Relaxed structures: Fd-3m PrPt2(111) on P-3m1 BaMg2Sb2(10-11)

5 cells of PrPt2(111) on 3 of BaMg2Sb2(10-11), with [1-21] along [2-1-1-3]; the film is strained by +4.3% and −3.9% in the plane and +0.2% along its normal. The learned potential PET-MAD placed the film on the substrate, for up to three pairs of terminations. DFT then relaxed up to 6 Å on each side of the interface, with the rest of the substrate held and the rest of the film rigid, and the same atoms of each slab alone.

The interface (18 Ba, 36 Mg, 30 Pr, 60 Pt and 36 Sb atoms), relaxed in r2SCAN+rVV10:
180
Lattice="2.3879 9.1385 0 -14.3277 0 0 0 0 48" pbc="T T F"
Mg -11.938 4.942 6.899
Mg -7.162 4.942 6.899
Mg -2.386 4.942 6.899
Sb -9.549 6.345 7.257
Sb -4.773 6.345 7.257
Sb 0.003 6.345 7.257
Ba -11.937 8.935 7.482
Ba -7.161 8.935 7.482
Ba -2.385 8.935 7.482
Sb -11.938 2.319 7.734
Sb -7.162 2.319 7.734
Sb -2.386 2.319 7.734
Mg -9.549 3.673 8.635
Mg -4.773 3.673 8.635
Mg 0.003 3.673 8.635
Mg -9.549 6.783 10.124
Mg -4.773 6.783 10.124
Mg 0.003 6.783 10.124
Sb -11.94 8.212 10.934
Sb -7.164 8.212 10.934
Sb -2.388 8.212 10.934
Ba -11.94 1.651 11.202
Ba -7.164 1.651 11.202
Ba -2.388 1.651 11.202
Sb -9.552 4.226 11.441
Sb -4.776 4.226 11.441
Sb 0 4.226 11.441
Mg -11.94 5.632 12.273
Mg -7.164 5.632 12.273
Mg -2.388 5.632 12.273
Mg -11.94 8.68 13.819
Mg -7.164 8.68 13.819
Mg -2.388 8.68 13.819
Sb -11.94 0.948 14.651
Sb -7.164 0.948 14.651
Sb -2.388 0.948 14.651
Ba -9.552 3.523 14.89
Ba -4.776 3.523 14.89
Ba 0 3.523 14.89
Sb -11.94 6.098 15.129
Sb -7.164 6.098 15.129
Sb -2.388 6.098 15.129
Mg -9.552 7.504 15.961
Mg -4.776 7.504 15.961
Mg 0 7.504 15.961
Mg -11.94 1.413 17.507
Mg -7.164 1.413 17.507
Mg -2.388 1.413 17.507
Sb -9.552 2.82 18.339
Sb -4.776 2.82 18.339
Sb 0 2.82 18.339
Ba -11.94 5.395 18.578
Ba -7.164 5.395 18.578
Ba -2.388 5.395 18.578
Sb -9.552 7.97 18.817
Sb -4.776 7.97 18.817
Sb 0 7.97 18.817
Mg -9.552 0.237 19.65
Mg -4.776 0.237 19.65
Mg 0 0.237 19.65
Mg -9.552 3.285 21.195
Mg -4.776 3.285 21.195
Mg 0 3.285 21.195
Sb -11.94 4.692 22.027
Sb -7.164 4.692 22.027
Sb -2.388 4.692 22.027
Ba -4.755 7.267 22.242
Ba -9.577 7.281 22.307
Ba 0.006 7.267 22.331
Sb -9.578 0.679 22.485
Sb -4.769 0.675 22.501
Sb 0 0.726 22.496
Mg -7.166 2.04 23.172
Mg -2.424 2.099 23.273
Mg -11.935 2.104 23.405
Mg -7.326 5.3 24.732
Mg -2.17 5.205 24.871
Mg -11.808 5.084 24.99
Sb -4.733 6.577 25.677
Mg -4.779 3.791 25.798
Sb 0.099 6.585 25.804
Ba -9.283 0.039 25.924
Ba -0.014 0.026 25.859
Sb -7.293 2.686 25.903
Sb -9.473 6.698 25.933
Sb -2.355 2.596 26.142
Ba -4.815 0.123 26.162
Sb -11.851 2.462 26.338
Pr -6.89 4.983 28.096
Pt -13.534 2.041 28.342
Mg -9.722 2.845 28.276
Pt -3.966 3.514 28.306
Mg -1.272 4.168 28.337
Pt -9.702 5.649 28.343
Pt -0.587 7.116 28.277
Pt -7.353 1.765 28.389
Pr -12.542 5.094 28.551
Pr -9.278 8.769 28.749
Pr -3.541 6.631 28.781
Pr -2.1 0.931 28.933
Pt -9.351 0.881 30.234
Pt -6.587 0.171 30.405
Pt -6.045 7.446 30.441
Pt -13.886 0.307 30.547
Pt -4.607 1.962 30.514
Pt -5.28 4.751 30.474
Pt -1.625 8.371 30.518
Pt -11.892 2.081 30.587
Pt -0.162 3.022 30.618
Pt -10.17 4.079 30.557
Pt -0.908 5.705 30.59
Pt -8.124 5.822 30.635
Pt -10.67 6.786 30.608
Pt 1.024 7.507 30.573
Pt -2.764 3.833 30.702
Pr -7.451 2.91 31.337
Pr -12.581 4.868 32.169
Pr -3.494 6.583 32.244
Pr -8.704 8.451 32.199
Pr -2.078 1.176 32.284
Pt -5.07 0.456 32.723
Pt -10.212 2.318 32.703
Pt -6.423 5.964 32.731
Pt -1.208 4.189 32.834
Pt -11.744 7.903 32.792
Pr -8.019 0.004 33.249
Pr -13.266 1.752 33.308
Pr -4.421 3.493 33.289
Pr -9.385 5.259 33.345
Pr -0.42 7.204 33.318
Pt -10.676 0.805 34.993
Pt -3.511 0.806 34.997
Pt -6.135 1.718 34.995
Pt -8.765 2.633 34.997
Pt -1.602 2.632 34.993
Pt -11.388 3.546 34.995
Pt -6.855 4.46 34.993
Pt 0.309 4.461 34.997
Pt -2.314 5.373 34.995
Pt -12.108 6.288 34.993
Pt -4.944 6.289 34.997
Pt -7.567 7.201 34.995
Pt -10.198 8.117 34.997
Pt -3.034 8.115 34.993
Pt 1.507 9.029 34.995
Pr -13.299 1.721 36.694
Pr -4.225 3.549 36.694
Pr -9.478 5.376 36.694
Pr -0.404 7.204 36.694
Pr -5.658 9.032 36.694
Pt -1.955 1.084 37.254
Pt -7.209 2.911 37.254
Pt -12.462 4.739 37.254
Pt -3.388 6.567 37.254
Pt -8.641 8.394 37.254
Pr -4.941 0.459 37.747
Pr -10.195 2.286 37.747
Pr -1.121 4.114 37.747
Pr -6.374 5.942 37.747
Pr -11.628 7.769 37.747
Pt -12.202 0.38 39.516
Pt -7.333 1.312 39.538
Pt -0.398 1.577 39.524
Pt -3.128 2.208 39.516
Pt -12.587 3.14 39.538
Pt -5.651 3.405 39.524
Pt -8.381 4.036 39.516
Pt -3.512 4.967 39.538
Pt -10.905 5.233 39.524
Pt 0.693 5.863 39.516
Pt -8.766 6.795 39.538
Pt -1.83 7.06 39.524
Pt -4.56 7.691 39.516
Pt 0.308 8.623 39.538
Pt -7.084 8.888 39.524
Pr -4.903 0.446 41.041
Pr -10.156 2.274 41.041
Pr -1.082 4.101 41.041
Pr -6.336 5.929 41.041
Pr -11.589 7.757 41.041

The strained slab of Fd-3m PrPt2(111) alone (30 Pr and 60 Pt atoms), relaxed in r2SCAN+rVV10:
90
Lattice="2.3879 9.1385 0 -14.3277 0 0 0 0 26.88" pbc="T T F"
Pr -7.262 4.507 6.972
Pt -13.43 1.752 7.347
Pt -9.764 5.759 7.32
Pt -0.272 7.027 7.334
Pt -4.615 3.481 7.551
Pr -1.897 0.846 7.718
Pr -12.643 4.717 7.668
Pr -3.043 6.184 7.658
Pr -9.068 8.639 7.737
Pt -6.896 1.944 7.82
Pt -9.201 1.212 9.34
Pt -4.363 1.633 9.39
Pt -5.318 5.151 9.432
Pt -2.808 3.821 9.529
Pt -10.04 3.967 9.512
Pt -8.066 5.761 9.542
Pt -6.331 7.718 9.541
Pt -13.751 0.188 9.597
Pt -11.85 2.046 9.572
Pt -0.175 2.841 9.599
Pt -0.723 5.521 9.568
Pt -10.648 6.648 9.641
Pt 1.067 7.476 9.634
Pt -1.561 8.135 9.588
Pt -4.133 9.078 9.587
Pr -7.202 2.982 10.433
Pr -2.019 1.08 11.194
Pr -12.496 4.749 11.164
Pr -3.479 6.554 11.189
Pr -8.684 8.466 11.175
Pt -4.965 0.457 11.742
Pt -10.209 2.299 11.698
Pt -6.438 5.992 11.731
Pt -1.251 4.095 11.765
Pt -11.706 7.803 11.798
Pr -7.983 0.017 12.244
Pr -4.304 3.478 12.235
Pr -13.253 1.688 12.315
Pr -9.346 5.23 12.296
Pr -0.374 7.122 12.323
Pt -10.63 0.767 13.973
Pt -3.466 0.769 13.977
Pt -6.089 1.681 13.975
Pt -8.719 2.596 13.977
Pt -1.556 2.595 13.973
Pt -11.342 3.509 13.975
Pt -6.809 4.423 13.973
Pt 0.355 4.424 13.977
Pt -2.268 5.336 13.975
Pt -12.063 6.25 13.973
Pt -4.898 6.252 13.977
Pt -7.521 7.164 13.975
Pt -10.152 8.079 13.977
Pt -2.988 8.078 13.973
Pt 1.553 8.992 13.975
Pr -13.253 1.684 15.674
Pr -4.179 3.512 15.674
Pr -9.432 5.339 15.674
Pr -0.358 7.167 15.674
Pr -5.612 8.995 15.674
Pt -1.909 1.046 16.234
Pt -7.163 2.874 16.234
Pt -12.416 4.702 16.234
Pt -3.342 6.529 16.234
Pt -8.595 8.357 16.234
Pr -4.896 0.421 16.727
Pr -10.149 2.249 16.727
Pr -1.075 4.077 16.727
Pr -6.328 5.904 16.727
Pr -11.582 7.732 16.727
Pt -12.156 0.343 18.496
Pt -7.287 1.275 18.518
Pt -0.352 1.54 18.504
Pt -3.082 2.171 18.496
Pt -12.541 3.102 18.518
Pt -5.605 3.368 18.504
Pt -8.335 3.999 18.496
Pt -3.466 4.93 18.518
Pt -10.859 5.196 18.504
Pt 0.739 5.826 18.496
Pt -8.72 6.758 18.518
Pt -1.784 7.023 18.504
Pt -4.514 7.654 18.496
Pt 0.354 8.585 18.518
Pt -7.038 8.851 18.504
Pr -4.857 0.409 20.02
Pr -10.111 2.236 20.02
Pr -1.036 4.064 20.02
Pr -6.29 5.892 20.02
Pr -11.543 7.72 20.02

The interface (18 Ba, 36 Mg, 30 Pr, 60 Pt and 36 Sb atoms), relaxed in r2SCAN+rVV10:
180
Lattice="2.3879 9.1385 0 -14.3277 0 0 0 0 48" pbc="T T F"
Mg -11.938 4.942 7.102
Mg -7.162 4.942 7.102
Mg -2.386 4.942 7.102
Sb -9.549 6.345 7.459
Sb -4.773 6.345 7.459
Sb 0.003 6.345 7.459
Ba -11.937 8.935 7.684
Ba -7.161 8.935 7.684
Ba -2.385 8.935 7.684
Sb -11.938 2.319 7.936
Sb -7.162 2.319 7.936
Sb -2.386 2.319 7.936
Mg -9.549 3.673 8.838
Mg -4.773 3.673 8.838
Mg 0.003 3.673 8.838
Mg -9.549 6.783 10.326
Mg -4.773 6.783 10.326
Mg 0.003 6.783 10.326
Sb -11.94 8.212 11.137
Sb -7.164 8.212 11.137
Sb -2.388 8.212 11.137
Ba -11.94 1.651 11.404
Ba -7.164 1.651 11.404
Ba -2.388 1.651 11.404
Sb -9.552 4.226 11.644
Sb -4.776 4.226 11.644
Sb 0 4.226 11.644
Mg -11.94 5.632 12.476
Mg -7.164 5.632 12.476
Mg -2.388 5.632 12.476
Mg -11.94 8.68 14.021
Mg -7.164 8.68 14.021
Mg -2.388 8.68 14.021
Sb -11.94 0.948 14.854
Sb -7.164 0.948 14.854
Sb -2.388 0.948 14.854
Ba -9.552 3.523 15.093
Ba -4.776 3.523 15.093
Ba 0 3.523 15.093
Sb -11.94 6.098 15.332
Sb -7.164 6.098 15.332
Sb -2.388 6.098 15.332
Mg -9.552 7.504 16.164
Mg -4.776 7.504 16.164
Mg 0 7.504 16.164
Mg -11.94 1.413 17.709
Mg -7.164 1.413 17.709
Mg -2.388 1.413 17.709
Sb -9.552 2.82 18.542
Sb -4.776 2.82 18.542
Sb 0 2.82 18.542
Ba -11.94 5.395 18.781
Ba -7.164 5.395 18.781
Ba -2.388 5.395 18.781
Sb -9.552 7.97 19.02
Sb -4.776 7.97 19.02
Sb 0 7.97 19.02
Mg -9.552 0.237 19.852
Mg -4.776 0.237 19.852
Mg 0 0.237 19.852
Mg -9.552 3.285 21.398
Mg -4.776 3.285 21.398
Mg 0 3.285 21.398
Sb -11.94 4.692 22.23
Sb -7.164 4.692 22.23
Sb -2.388 4.692 22.23
Ba -9.551 7.272 22.507
Ba -4.764 7.274 22.525
Ba 0.005 7.259 22.485
Sb -9.501 0.683 22.695
Sb -4.788 0.715 22.746
Sb -0.034 0.68 22.674
Mg -11.936 2.028 23.326
Mg -2.385 2.122 23.512
Mg -7.175 2.105 23.633
Mg -11.918 5.133 25.013
Mg -2.385 5.203 25.035
Mg -7.164 5.089 25.103
Sb -9.496 6.548 25.997
Sb 0.045 6.516 25.967
Sb -11.91 2.438 26.056
Ba -4.582 0.018 26.178
Ba -14.309 0.064 26.233
Ba -7.136 9.088 26.246
Sb -2.325 2.681 26.34
Sb -4.686 6.58 26.349
Sb -7.28 2.576 26.834
Mg 0.257 3.807 27.179
Mg -4.749 3.801 27.274
Mg -10.101 4.096 27.333
Pr -7.44 5.68 28.507
Pr -2.116 5.636 28.607
Pr -11.731 1.488 29.216
Pr 1.1 7.025 29.182
Pr -4.211 8.944 29.306
Pr -2.868 1.662 29.451
Pt -5.747 2.825 29.526
Pt -0.077 0.55 29.629
Pt -7.158 8.377 29.629
Pt -10.887 4.457 29.738
Pt -1.468 8.104 29.77
Pr -8.688 2.429 30.147
Pr -9.988 7.306 30.2
Pr 0.393 3.714 30.48
Pr -4.847 5.494 30.514
Pt -2.218 4.638 31.643
Pt -0.322 6.487 31.834
Pt -7.511 6.566 31.769
Pt -6.149 1.146 31.877
Pt -4.173 2.893 31.946
Pt -12.009 5.65 31.94
Pt -3.012 7.381 31.9
Pt 1.655 8.333 31.936
Pt -5.61 8.392 31.942
Pt -10.583 0.178 31.976
Pt -13.173 1.03 32.012
Pt -1.44 1.952 31.995
Pt -11.279 2.89 31.98
Pt -6.778 3.852 31.98
Pt -9.391 4.748 32.005
Pr -3.453 0.12 33.161
Pr -8.665 1.976 33.591
Pr -10.111 7.48 33.615
Pr 0.4 3.845 33.703
Pr -4.846 5.677 33.722
Pt -2.609 3.24 34.149
Pt -11.657 1.38 34.204
Pt -7.833 5.095 34.171
Pt 1.183 6.853 34.166
Pt -4.028 8.702 34.152
Pr -0.332 0.745 34.694
Pr -5.585 2.572 34.694
Pr -10.839 4.4 34.694
Pr -1.764 6.228 34.694
Pr -7.018 8.055 34.694
Pt -7.524 0.762 36.384
Pt -10.155 1.677 36.386
Pt -2.991 1.676 36.382
Pt -12.778 2.59 36.384
Pt -8.245 3.504 36.382
Pt -1.08 3.505 36.386
Pt -3.704 4.418 36.384
Pt -6.334 5.333 36.386
Pt 0.829 5.332 36.382
Pt -8.957 6.245 36.384
Pt -11.587 7.161 36.386
Pt -4.424 7.16 36.382
Pt 0.117 8.073 36.384
Pt -9.677 8.987 36.382
Pt -2.513 8.988 36.386
Pr -0.322 0.738 38.102
Pr -5.575 2.566 38.102
Pr -10.829 4.393 38.102
Pr -1.754 6.221 38.102
Pr -7.008 8.049 38.102
Pt -3.351 0.137 38.586
Pt -8.604 1.965 38.586
Pt 0.47 3.793 38.586
Pt -4.783 5.62 38.586
Pt -10.037 7.448 38.586
Pr -11.543 1.3 39.695
Pr -2.469 3.128 39.695
Pr -7.723 4.956 39.695
Pr 1.352 6.784 39.695
Pr -3.902 8.611 39.695
Pt -8.919 0.357 40.761
Pt -1.746 0.386 40.754
Pt -4.417 1.339 40.804
Pt -7 2.213 40.754
Pt 0.155 2.184 40.761
Pt -9.671 3.167 40.804
Pt -12.253 4.041 40.754
Pt -5.098 4.012 40.761
Pt -0.597 4.995 40.804
Pt -10.351 5.84 40.761
Pt -3.179 5.869 40.754
Pt -5.85 6.822 40.804
Pt -8.432 7.697 40.754
Pt -1.277 7.668 40.761
Pt -11.104 8.65 40.804

The strained slab of Fd-3m PrPt2(111) alone (30 Pr and 60 Pt atoms), relaxed in r2SCAN+rVV10:
90
Lattice="2.3879 9.1385 0 -14.3277 0 0 0 0 25.6" pbc="T T F"
Pr -8.011 5.048 6.787
Pr -11.577 1.214 7.308
Pr -1.983 5.905 7.372
Pr 1.227 7.444 7.364
Pr -3.98 9.055 7.497
Pr -2.973 2.011 7.691
Pt -0.003 0.826 7.943
Pt -5.992 2.864 7.862
Pt -10.614 4.338 7.853
Pt -7.198 7.916 7.884
Pt -1.271 8.467 8.218
Pr 0.65 3.748 8.435
Pr -5.133 5.603 8.582
Pr -9.966 7.241 8.632
Pr -8.7 2.105 8.651
Pt -2.148 4.561 9.855
Pt -0.238 6.434 9.985
Pt -3.018 7.279 10.045
Pt -11.277 2.836 10.112
Pt 1.708 8.294 10.143
Pt -5.555 8.359 10.119
Pt -10.536 0.125 10.174
Pt -6.066 1.093 10.153
Pt -1.369 1.946 10.172
Pt -4.16 2.925 10.238
Pt -11.958 5.574 10.153
Pt -7.468 6.519 10.242
Pt -13.125 0.979 10.319
Pt -6.764 3.79 10.326
Pt -9.351 4.66 10.28
Pr -3.398 0.067 11.331
Pr 0.42 3.808 11.823
Pr -8.609 1.91 11.937
Pr -4.749 5.612 11.884
Pr -10.086 7.442 11.918
Pt -11.575 1.352 12.437
Pt -2.53 3.175 12.409
Pt 1.215 6.803 12.395
Pt -3.975 8.632 12.391
Pt -7.819 5.016 12.47
Pr -0.278 0.691 12.943
Pr -5.532 2.518 12.943
Pr -10.785 4.346 12.943
Pr -1.711 6.174 12.943
Pr -6.964 8.002 12.943
Pt -7.471 0.708 14.633
Pt -10.101 1.624 14.636
Pt -2.938 1.623 14.632
Pt -12.724 2.536 14.633
Pt -8.191 3.45 14.632
Pt -1.027 3.451 14.636
Pt -3.65 4.364 14.633
Pt -6.28 5.279 14.636
Pt 0.883 5.278 14.632
Pt -8.903 6.191 14.633
Pt -11.534 7.107 14.636
Pt -4.37 7.106 14.632
Pt 0.171 8.019 14.633
Pt -9.624 8.933 14.632
Pt -2.46 8.934 14.636
Pr -0.268 0.684 16.352
Pr -5.521 2.512 16.352
Pr -10.775 4.34 16.352
Pr -1.701 6.167 16.352
Pr -6.954 7.995 16.352
Pt -3.297 0.083 16.835
Pt -8.551 1.911 16.835
Pt 0.524 3.739 16.835
Pt -4.73 5.566 16.835
Pt -9.983 7.394 16.835
Pr -11.49 1.247 17.944
Pr -2.416 3.074 17.944
Pr -7.669 4.902 17.944
Pr 1.405 6.73 17.944
Pr -3.848 8.557 17.944
Pt -8.865 0.303 19.01
Pt -1.693 0.332 19.003
Pt 0.209 2.131 19.01
Pt -6.946 2.16 19.003
Pt -12.2 3.987 19.003
Pt -5.044 3.958 19.01
Pt -10.298 5.786 19.01
Pt -3.125 5.815 19.003
Pt -8.379 7.643 19.003
Pt -1.224 7.614 19.01
Pt -4.364 1.285 19.053
Pt -9.617 3.113 19.053
Pt -0.543 4.941 19.053
Pt -5.797 6.768 19.053
Pt -11.05 8.596 19.053
